Relaxed structures from a DFT study of N on Mo's site in free-standing monolayer MoSi2N4

They can include metastable forms and reference structures, such as a clean host or a free molecule. Learned potentials proposed many of the starting structures, and made any amorphous part.

A slab (Mo35N145Si72, charge -1), relaxed in HSE06:
252
Lattice="17.2989 0 0 -8.6494 14.9813 0 0 0 23" pbc="T T F"
N 4.316 0.839 8.04
N 7.206 0.834 8.034
N 10.092 0.832 8.035
N 12.977 0.831 8.044
N 15.857 0.833 8.045
N 2.876 3.334 8.039
N 5.764 3.331 8.034
N 8.649 3.329 8.034
N 11.534 3.329 8.035
N 14.417 3.329 8.045
N -0.007 3.367 7.978
N -1.447 5.842 8.029
N 1.44 5.836 8.034
N 4.322 5.826 8.035
N 7.207 5.826 8.034
N 10.09 5.826 8.034
N 12.973 5.827 8.035
N -2.887 8.332 8.029
N -0.003 8.33 8.027
N 2.88 8.323 8.031
N 5.763 8.322 8.032
N 8.647 8.323 8.035
N 11.531 8.325 8.032
N -4.333 10.832 8.028
N -1.445 10.824 8.028
N 1.437 10.819 8.027
N 4.317 10.815 8.027
N 7.203 10.821 8.034
N 10.085 10.824 8.038
N -2.891 13.32 8.024
N -0.003 13.317 8.028
N 2.875 13.314 8.027
N 5.75 13.309 8.003
N 1.419 0.849 8.087
N -5.811 13.347 8.129
N 8.641 13.332 8.097
Si 5.764 1.668 8.538
Si 8.652 1.664 8.538
Si 11.539 1.662 8.54
Si -1.441 4.175 8.532
Si 1.428 4.169 8.534
Si 4.319 4.162 8.537
Si 7.207 4.162 8.537
Si 10.093 4.16 8.537
Si 12.977 4.159 8.54
Si -2.887 6.666 8.536
Si -0.003 6.666 8.532
Si 2.881 6.661 8.538
Si 5.764 6.659 8.537
Si 8.648 6.659 8.537
Si 11.532 6.659 8.537
Si -4.329 9.162 8.532
Si -1.444 9.159 8.533
Si 1.44 9.157 8.533
Si 4.321 9.156 8.535
Si 7.204 9.158 8.538
Si 10.087 9.157 8.54
Si -5.78 11.655 8.55
Si -2.886 11.655 8.531
Si -0.001 11.652 8.532
Si 2.88 11.65 8.532
Si 5.757 11.656 8.537
Si -1.442 14.149 8.531
Si 1.442 14.148 8.536
Si 4.324 14.141 8.535
Si -4.327 14.158 8.54
Si -0.028 1.71 8.559
Si 2.873 1.674 8.558
Si 14.424 1.659 8.56
Si 8.639 11.655 8.552
Si -7.258 14.191 8.618
Si 7.174 14.152 8.595
N -0.036 1.871 10.24
N 14.458 1.643 10.285
N 2.875 1.663 10.281
N 5.775 1.668 10.269
N 8.657 1.664 10.269
N 11.543 1.663 10.271
N -1.445 4.204 10.27
N 1.441 4.176 10.273
N 4.326 4.156 10.269
N 7.21 4.16 10.269
N 10.095 4.159 10.269
N 12.978 4.155 10.271
N -2.886 6.667 10.268
N 0.001 6.673 10.264
N 2.883 6.657 10.269
N 5.764 6.653 10.268
N 8.65 6.653 10.269
N 11.534 6.654 10.269
N -4.317 9.149 10.264
N 4.319 9.147 10.267
N 7.2 9.142 10.268
N 10.096 9.143 10.27
N -1.439 9.157 10.265
N 1.44 9.155 10.266
N -5.745 11.619 10.273
N -2.868 11.644 10.264
N 0.003 11.648 10.265
N 2.874 11.642 10.264
N 5.748 11.63 10.266
N 8.641 11.627 10.275
N -4.255 14.134 10.265
N -1.42 14.144 10.264
N 1.445 14.146 10.268
N 4.307 14.13 10.268
N 7.11 14.097 10.283
N -7.203 14.146 10.412
Mo 5.81 -0.001 11.5
Mo -1.394 2.533 11.5
Mo 1.392 2.495 11.5
Mo 4.326 2.495 11.5
Mo 7.216 2.498 11.5
Mo 10.101 2.494 11.5
Mo 12.996 2.483 11.5
Mo -2.889 5.006 11.5
Mo 0.002 5.021 11.5
Mo 2.885 4.992 11.5
Mo 5.766 4.99 11.5
Mo 8.652 4.99 11.5
Mo 11.537 4.988 11.5
Mo -4.323 7.49 11.5
Mo -1.44 7.497 11.5
Mo 1.441 7.495 11.5
Mo 4.322 7.486 11.5
Mo 7.206 7.482 11.5
Mo 10.092 7.482 11.5
Mo -5.75 9.966 11.5
Mo -2.875 9.982 11.5
Mo 0.002 9.987 11.5
Mo 2.879 9.982 11.5
Mo 5.758 9.976 11.5
Mo 8.641 9.968 11.5
Mo 10.102 12.395 11.5
Mo -4.292 12.469 11.5
Mo -1.428 12.479 11.5
Mo 1.442 12.479 11.5
Mo 4.31 12.467 11.5
Mo 7.2 12.475 11.5
Mo -5.646 14.934 11.5
Mo 5.787 14.905 11.5
N -7.685 14.96 11.5
Mo 0.014 14.979 11.5
Mo 2.885 14.979 11.5
N -7.202 14.146 12.589
N 14.458 1.643 12.715
N 2.875 1.663 12.719
N 5.775 1.668 12.731
N 8.657 1.664 12.731
N 11.543 1.663 12.73
N -1.445 4.204 12.73
N 1.441 4.177 12.727
N 4.326 4.156 12.731
N 7.21 4.16 12.732
N 10.095 4.159 12.731
N 12.978 4.155 12.729
N -2.885 6.667 12.733
N 0.001 6.673 12.736
N 2.883 6.657 12.731
N 5.764 6.653 12.732
N 8.65 6.653 12.732
N 11.534 6.654 12.731
N -4.317 9.149 12.736
N 4.319 9.147 12.733
N 7.2 9.142 12.732
N 10.096 9.143 12.73
N -1.439 9.157 12.735
N 1.44 9.155 12.734
N -5.745 11.619 12.728
N -2.868 11.644 12.736
N 0.003 11.648 12.735
N 2.874 11.642 12.736
N 5.748 11.63 12.734
N 8.641 11.627 12.725
N -4.255 14.134 12.736
N -1.42 14.144 12.736
N 1.445 14.146 12.732
N 4.307 14.13 12.733
N 7.11 14.096 12.717
N -0.035 1.871 12.76
Si -0.028 1.709 14.442
Si 2.873 1.674 14.442
Si 14.425 1.659 14.44
Si 8.639 11.655 14.448
Si -7.258 14.191 14.383
Si 7.175 14.152 14.405
Si 5.764 1.668 14.463
Si 8.652 1.664 14.463
Si 11.539 1.662 14.46
Si -1.441 4.175 14.468
Si 1.428 4.169 14.466
Si 4.319 4.162 14.463
Si 7.207 4.162 14.463
Si 10.093 4.161 14.463
Si 12.977 4.159 14.46
Si -2.887 6.666 14.465
Si -0.003 6.666 14.468
Si 2.881 6.661 14.462
Si 5.764 6.659 14.463
Si 8.648 6.659 14.463
Si 11.532 6.659 14.463
Si -4.329 9.162 14.469
Si -1.444 9.159 14.468
Si 1.44 9.157 14.467
Si 4.321 9.156 14.465
Si 7.204 9.158 14.462
Si 10.087 9.157 14.461
Si -5.78 11.655 14.451
Si -2.886 11.655 14.469
Si -0.001 11.652 14.468
Si 2.88 11.65 14.469
Si 5.757 11.656 14.463
Si -1.443 14.149 14.469
Si 1.442 14.148 14.464
Si 4.324 14.141 14.465
Si -4.328 14.158 14.461
N 1.419 0.849 14.914
N -5.811 13.347 14.872
N 8.641 13.332 14.903
N 4.316 0.838 14.96
N 7.206 0.834 14.967
N 10.092 0.832 14.965
N 12.977 0.831 14.956
N 15.857 0.832 14.955
N 2.876 3.333 14.962
N 5.764 3.331 14.967
N 8.649 3.329 14.966
N 11.534 3.329 14.965
N 14.417 3.329 14.955
N -0.007 3.367 15.022
N -1.447 5.842 14.971
N 1.44 5.836 14.965
N 4.322 5.826 14.966
N 7.207 5.826 14.967
N 10.09 5.826 14.966
N 12.973 5.827 14.965
N -2.887 8.332 14.972
N -0.003 8.33 14.973
N 2.88 8.323 14.969
N 5.763 8.322 14.968
N 8.647 8.323 14.966
N 11.531 8.325 14.968
N -4.333 10.832 14.973
N -1.445 10.824 14.973
N 1.437 10.819 14.973
N 4.317 10.815 14.973
N 7.203 10.821 14.966
N 10.085 10.824 14.963
N -2.891 13.32 14.977
N -0.003 13.317 14.972
N 2.875 13.314 14.973
N 5.75 13.309 14.997

A slab (Mo35N145Si72, charge -1, net moment 2 μB), relaxed in HSE06:
252
Lattice="17.2989 0 0 -8.6494 14.9813 0 0 0 23" pbc="T T F"
N 1.47 0.848 7.96
N 15.861 0.818 8.044
N 1.43 10.813 8.05
N 5.734 13.298 7.997
N 8.639 13.327 8.044
N 4.334 0.833 8.057
N 7.211 0.833 8.057
N 10.093 0.83 8.056
N 12.979 0.826 8.063
N 0.001 3.314 8.083
N 2.888 3.337 8.057
N 5.77 3.331 8.058
N 8.652 3.33 8.055
N 11.535 3.325 8.054
N 14.419 3.319 8.062
N -1.442 5.817 8.057
N 1.439 5.816 8.064
N 4.327 5.829 8.057
N 7.21 5.828 8.055
N 10.091 5.826 8.053
N 12.974 5.822 8.053
N -2.888 8.32 8.052
N -0.006 8.316 8.053
N 2.877 8.317 8.054
N 5.766 8.326 8.056
N 8.647 8.327 8.054
N 11.529 8.325 8.053
N -4.333 10.824 8.057
N -1.45 10.818 8.053
N 4.311 10.81 8.05
N 7.205 10.827 8.063
N 10.084 10.828 8.062
N -5.779 13.325 8.083
N -2.893 13.319 8.064
N -0.009 13.314 8.054
N 2.868 13.31 8.05
Si 0.018 1.637 8.482
Si -7.223 14.178 8.481
Si 2.896 1.672 8.557
Si 5.773 1.667 8.563
Si 8.654 1.665 8.56
Si 11.539 1.659 8.561
Si 14.426 1.651 8.578
Si -1.446 4.153 8.572
Si 1.447 4.156 8.58
Si 4.33 4.166 8.563
Si 7.213 4.164 8.56
Si 10.095 4.161 8.557
Si 12.977 4.155 8.559
Si -2.884 6.654 8.557
Si -0.003 6.653 8.561
Si 2.881 6.655 8.562
Si 5.769 6.663 8.56
Si 8.651 6.663 8.557
Si 11.533 6.659 8.556
Si -4.329 9.156 8.557
Si -1.447 9.152 8.557
Si 1.435 9.15 8.557
Si 4.319 9.152 8.559
Si 7.207 9.164 8.561
Si 10.087 9.161 8.559
Si -0.007 11.649 8.557
Si 2.873 11.646 8.554
Si -5.775 11.653 8.572
Si -2.889 11.652 8.561
Si 5.751 11.653 8.554
Si 8.643 11.667 8.578
Si -1.445 14.149 8.562
Si 1.436 14.146 8.559
Si 4.318 14.135 8.554
Si 7.168 14.126 8.582
Si -4.327 14.157 8.58
N 0.136 1.495 10.25
N -7.287 14.351 10.25
N 14.457 1.635 10.303
N 2.905 1.678 10.287
N 5.773 1.668 10.294
N 8.654 1.667 10.291
N 11.541 1.663 10.291
N -1.422 4.151 10.296
N 1.448 4.154 10.307
N 4.331 4.166 10.294
N 7.214 4.165 10.291
N 10.098 4.162 10.288
N 12.985 4.155 10.288
N -2.88 6.657 10.287
N 0.001 6.658 10.291
N 2.884 6.656 10.292
N 5.77 6.661 10.291
N 8.653 6.664 10.288
N 11.536 6.66 10.287
N 4.318 9.149 10.289
N -4.325 9.158 10.287
N -1.444 9.154 10.288
N 1.435 9.15 10.288
N 7.21 9.164 10.291
N 10.09 9.168 10.288
N -0.007 11.649 10.288
N 2.864 11.641 10.285
N 5.739 11.638 10.288
N -5.765 11.674 10.296
N -2.883 11.653 10.291
N 8.645 11.703 10.303
N 1.433 14.147 10.289
N 4.299 14.132 10.288
N 7.075 14.072 10.261
N -4.329 14.158 10.307
N -1.443 14.151 10.292
N 0.618 0.357 10.907
Mo 5.771 0.005 11.526
Mo 8.649 0.001 11.522
Mo -1.389 2.492 11.547
Mo 4.334 2.502 11.524
Mo 7.215 2.501 11.523
Mo 10.1 2.497 11.52
Mo 12.997 2.484 11.518
Mo -2.877 4.99 11.518
Mo 0.007 4.998 11.527
Mo 2.89 4.995 11.526
Mo 5.773 4.998 11.523
Mo 8.657 4.998 11.52
Mo 11.541 4.992 11.518
Mo -4.323 7.492 11.518
Mo -1.441 7.49 11.521
Mo 1.441 7.49 11.523
Mo 4.325 7.49 11.522
Mo 7.213 7.498 11.52
Mo 10.093 7.499 11.518
Mo -5.767 9.995 11.518
Mo -2.884 9.988 11.521
Mo -0.004 9.985 11.521
Mo 2.874 9.981 11.521
Mo 5.76 9.984 11.519
Mo 8.65 10.014 11.518
Mo -7.185 12.532 11.547
Mo -4.318 12.489 11.527
Mo -1.443 12.484 11.523
Mo 1.432 12.48 11.521
Mo 4.299 12.47 11.519
Mo 7.167 12.513 11.522
Mo 5.77 14.931 11.523
Mo 2.877 14.978 11.519
Mo 2.881 0.008 11.554
Mo 1.447 2.491 11.555
N 14.446 1.635 12.744
N 11.542 1.664 12.747
N 10.099 4.163 12.75
N 12.984 4.155 12.747
N -2.883 6.657 12.748
N 8.655 6.664 12.75
N 11.536 6.66 12.748
N -4.326 9.156 12.748
N 7.212 9.164 12.747
N 10.09 9.167 12.747
N 5.74 11.639 12.749
N 8.639 11.693 12.744
N 4.3 14.133 12.749
N 2.887 1.667 12.77
N 5.773 1.67 12.756
N 8.656 1.667 12.752
N -0.004 1.818 12.783
N -1.436 4.172 12.755
N 1.453 4.171 12.761
N 4.333 4.165 12.756
N 7.216 4.166 12.753
N 0.001 6.662 12.755
N 2.886 6.66 12.754
N 5.772 6.663 12.752
N -1.444 9.154 12.753
N 1.436 9.152 12.754
N 4.32 9.151 12.751
N -0.005 11.649 12.754
N 2.866 11.642 12.755
N -5.755 11.651 12.755
N -2.88 11.651 12.755
N -7.077 14.069 12.783
N 1.435 14.147 12.751
N 7.087 14.079 12.754
N -4.311 14.154 12.761
N -1.439 14.151 12.754
Si 7.2 14.144 14.441
Si 0.003 1.67 14.464
Si 2.878 1.661 14.507
Si 5.768 1.666 14.49
Si 8.655 1.665 14.484
Si 11.543 1.661 14.479
Si 14.433 1.651 14.476
Si -1.429 4.156 14.496
Si 1.436 4.159 14.503
Si 4.327 4.163 14.49
Si 7.213 4.164 14.486
Si 10.098 4.162 14.482
Si 12.983 4.155 14.479
Si -2.882 6.656 14.482
Si 0 6.658 14.489
Si 2.884 6.66 14.487
Si 5.77 6.663 14.484
Si 8.653 6.664 14.482
Si 11.535 6.66 14.48
Si -4.326 9.157 14.482
Si -1.443 9.154 14.486
Si 1.44 9.154 14.487
Si 4.324 9.158 14.484
Si 7.21 9.166 14.479
Si 10.09 9.166 14.479
Si -5.765 11.666 14.496
Si -2.884 11.652 14.489
Si -0.002 11.651 14.487
Si 2.88 11.65 14.488
Si 5.761 11.662 14.486
Si 8.647 11.674 14.476
Si -7.201 14.149 14.464
Si -4.33 14.145 14.503
Si -1.44 14.149 14.487
Si 1.443 14.147 14.484
Si 4.33 14.139 14.486
N 1.444 0.834 14.992
N 4.331 0.835 14.995
N 7.213 0.834 14.987
N 10.096 0.832 14.983
N 12.979 0.829 14.978
N 15.865 0.826 14.98
N 0.004 3.345 15.04
N 2.888 3.333 14.995
N 5.772 3.332 14.989
N 8.655 3.331 14.986
N 11.538 3.328 14.982
N 14.421 3.323 14.979
N -1.443 5.829 14.988
N 1.444 5.832 14.99
N 4.329 5.83 14.987
N 7.212 5.83 14.986
N 10.094 5.828 14.983
N 12.975 5.823 14.981
N -2.886 8.322 14.984
N -0.002 8.323 14.989
N 2.883 8.323 14.988
N 5.769 8.327 14.983
N 8.651 8.328 14.982
N 11.531 8.325 14.981
N -4.323 10.818 14.988
N -1.442 10.818 14.989
N 1.437 10.817 14.991
N 4.319 10.817 14.988
N 7.207 10.826 14.978
N 10.088 10.828 14.979
N -5.75 13.313 15.039
N -2.877 13.316 14.99
N 0 13.316 14.988
N 2.877 13.313 14.988
N 5.752 13.309 15.022
N 8.647 13.326 14.98

A slab (Mo35N145Si72, charge -1), relaxed in HSE06:
252
Lattice="17.2989 0 0 -8.6494 14.9813 0 0 0 23" pbc="T T F"
N 1.47 0.849 7.961
N 15.863 0.818 8.045
N 11.535 3.325 8.049
N 10.091 5.826 8.049
N 12.974 5.822 8.048
N -2.888 8.32 8.049
N -0.007 8.316 8.049
N 2.876 8.317 8.05
N 8.647 8.327 8.049
N 11.529 8.325 8.048
N -1.451 10.817 8.049
N 1.429 10.812 8.045
N 4.311 10.81 8.043
N -0.009 13.314 8.05
N 2.868 13.309 8.043
N 5.737 13.3 7.999
N 8.64 13.328 8.045
N 4.334 0.834 8.055
N 7.211 0.833 8.053
N 10.093 0.83 8.051
N 12.979 0.826 8.057
N 0.001 3.314 8.082
N 2.889 3.337 8.055
N 5.77 3.331 8.054
N 8.652 3.329 8.051
N 14.419 3.319 8.057
N -1.442 5.815 8.056
N 1.439 5.816 8.06
N 4.327 5.829 8.053
N 7.209 5.828 8.051
N 5.765 8.326 8.051
N -4.335 10.825 8.056
N 7.205 10.827 8.057
N 10.084 10.828 8.057
N -5.779 13.325 8.082
N -2.893 13.319 8.06
Si 0.019 1.637 8.482
Si 2.873 11.646 8.548
Si 5.751 11.652 8.55
Si 4.317 14.135 8.55
Si -7.222 14.179 8.482
Si 2.897 1.673 8.557
Si 5.773 1.667 8.56
Si 8.654 1.664 8.556
Si 11.539 1.659 8.556
Si 14.425 1.651 8.573
Si -1.446 4.151 8.571
Si 1.448 4.156 8.576
Si 4.331 4.166 8.56
Si 7.213 4.164 8.556
Si 10.095 4.161 8.553
Si 12.977 4.155 8.554
Si -2.885 6.654 8.554
Si -0.003 6.652 8.558
Si 2.881 6.655 8.558
Si 5.769 6.663 8.556
Si 8.651 6.662 8.553
Si 11.533 6.658 8.552
Si 1.435 9.15 8.553
Si -4.329 9.156 8.553
Si -1.447 9.152 8.553
Si 4.319 9.152 8.554
Si 7.206 9.164 8.556
Si 10.087 9.161 8.554
Si -0.008 11.649 8.553
Si -5.777 11.653 8.57
Si -2.89 11.653 8.558
Si 8.643 11.667 8.572
Si -1.445 14.149 8.558
Si 1.436 14.145 8.554
Si 7.17 14.127 8.584
Si -4.326 14.157 8.576
N 0.141 1.499 10.25
N 14.456 1.64 10.297
N 2.907 1.679 10.287
N 5.774 1.669 10.291
N 8.654 1.666 10.287
N 11.54 1.662 10.285
N -1.424 4.144 10.297
N 1.448 4.155 10.304
N 4.332 4.166 10.291
N 7.214 4.165 10.287
N 10.098 4.162 10.284
N 12.984 4.155 10.284
N -2.88 6.656 10.284
N 0.001 6.657 10.288
N 2.884 6.657 10.288
N 5.77 6.661 10.287
N 8.654 6.664 10.284
N 11.536 6.66 10.283
N 4.318 9.149 10.285
N -4.325 9.159 10.284
N -1.445 9.153 10.284
N 1.435 9.15 10.284
N 7.209 9.163 10.285
N 10.091 9.167 10.283
N -0.007 11.649 10.284
N 2.865 11.641 10.28
N 5.738 11.637 10.281
N -5.773 11.677 10.296
N -2.884 11.654 10.288
N 8.649 11.699 10.296
N 1.433 14.146 10.285
N 4.297 14.132 10.282
N 7.084 14.078 10.267
N -4.327 14.158 10.304
N -1.443 14.15 10.288
N -7.281 14.354 10.25
N 0.63 0.364 10.915
Mo 5.772 0.005 11.522
Mo 8.65 0.001 11.518
Mo -1.395 2.478 11.544
Mo 4.335 2.503 11.521
Mo 7.216 2.501 11.52
Mo 10.1 2.497 11.516
Mo 12.995 2.484 11.513
Mo -2.877 4.988 11.514
Mo 0.007 4.996 11.524
Mo 2.89 4.996 11.522
Mo 5.774 4.998 11.52
Mo 8.657 4.998 11.516
Mo 11.541 4.992 11.514
Mo -4.323 7.492 11.514
Mo -1.442 7.489 11.517
Mo 1.441 7.49 11.519
Mo 4.325 7.49 11.518
Mo 7.213 7.498 11.516
Mo 10.094 7.499 11.514
Mo -5.768 9.996 11.514
Mo -2.884 9.988 11.517
Mo -0.005 9.985 11.517
Mo 2.874 9.982 11.516
Mo 5.76 9.984 11.514
Mo 8.649 10.012 11.513
Mo -7.201 12.534 11.544
Mo -4.319 12.489 11.524
Mo -1.443 12.484 11.519
Mo 1.433 12.479 11.516
Mo 4.299 12.47 11.515
Mo 7.166 12.513 11.517
Mo 5.77 14.931 11.518
Mo 2.877 14.978 11.514
Mo 2.884 0.004 11.554
Mo 1.446 2.496 11.554
N 14.447 1.646 12.741
N 8.657 1.667 12.748
N 11.542 1.663 12.744
N -1.437 4.166 12.75
N 7.216 4.166 12.749
N 10.099 4.163 12.746
N 12.984 4.155 12.743
N -2.883 6.656 12.744
N 5.772 6.663 12.748
N 8.655 6.664 12.746
N 11.536 6.66 12.744
N -4.327 9.157 12.744
N -1.444 9.154 12.748
N 1.436 9.152 12.75
N 4.32 9.152 12.747
N 7.212 9.164 12.743
N 10.09 9.167 12.743
N -0.005 11.649 12.75
N 5.74 11.638 12.746
N -5.761 11.654 12.749
N 8.649 11.689 12.741
N 1.436 14.147 12.747
N 4.299 14.133 12.747
N 7.098 14.086 12.736
N 2.887 1.667 12.766
N 5.774 1.671 12.753
N 0.004 1.828 12.781
N 1.453 4.175 12.758
N 4.334 4.165 12.753
N 0 6.661 12.751
N 2.886 6.661 12.75
N 2.867 11.643 12.751
N -2.881 11.651 12.751
N -7.065 14.072 12.78
N -4.308 14.152 12.758
N -1.438 14.15 12.75
Si 7.203 14.146 14.429
Si 0.006 1.675 14.46
Si 2.879 1.662 14.502
Si 5.769 1.666 14.486
Si 8.656 1.665 14.48
Si 11.543 1.661 14.475
Si 14.434 1.653 14.473
Si -1.428 4.156 14.491
Si 1.437 4.161 14.5
Si 4.327 4.164 14.486
Si 7.213 4.165 14.482
Si 10.098 4.162 14.478
Si 12.983 4.156 14.475
Si -2.882 6.656 14.477
Si 0 6.658 14.485
Si 2.885 6.661 14.483
Si 5.77 6.664 14.48
Si 8.653 6.665 14.478
Si 11.535 6.66 14.476
Si -4.326 9.157 14.477
Si -1.443 9.154 14.481
Si 1.44 9.155 14.483
Si 4.325 9.159 14.48
Si 7.21 9.166 14.475
Si 10.091 9.166 14.475
Si -5.765 11.667 14.491
Si -2.883 11.653 14.485
Si -0.001 11.651 14.483
Si 2.881 11.651 14.484
Si 5.762 11.662 14.481
Si 8.649 11.674 14.473
Si -7.196 14.149 14.459
Si -4.328 14.145 14.5
Si -1.439 14.149 14.483
Si 1.445 14.147 14.48
Si 4.331 14.14 14.481
N 1.445 0.835 14.987
N 4.332 0.835 14.991
N 7.214 0.834 14.984
N 10.097 0.832 14.98
N 12.981 0.83 14.973
N 15.868 0.827 14.97
N 0.005 3.348 15.039
N 2.889 3.334 14.991
N 5.773 3.333 14.986
N 8.655 3.331 14.982
N 11.538 3.328 14.978
N 14.421 3.324 14.977
N -1.442 5.829 14.982
N 1.445 5.833 14.987
N 4.329 5.831 14.984
N 7.213 5.83 14.982
N 10.094 5.828 14.979
N 12.975 5.824 14.977
N -2.885 8.322 14.979
N -0.002 8.324 14.985
N 2.883 8.325 14.984
N 5.769 8.328 14.979
N 8.651 8.328 14.978
N 11.531 8.325 14.977
N -4.323 10.818 14.982
N -1.442 10.818 14.985
N 1.438 10.818 14.987
N 4.32 10.818 14.986
N 7.209 10.827 14.973
N 10.089 10.828 14.976
N -5.748 13.312 15.038
N -2.875 13.316 14.987
N 0.002 13.316 14.984
N 2.879 13.314 14.986
N 5.757 13.311 15.01
N 8.65 13.329 14.97
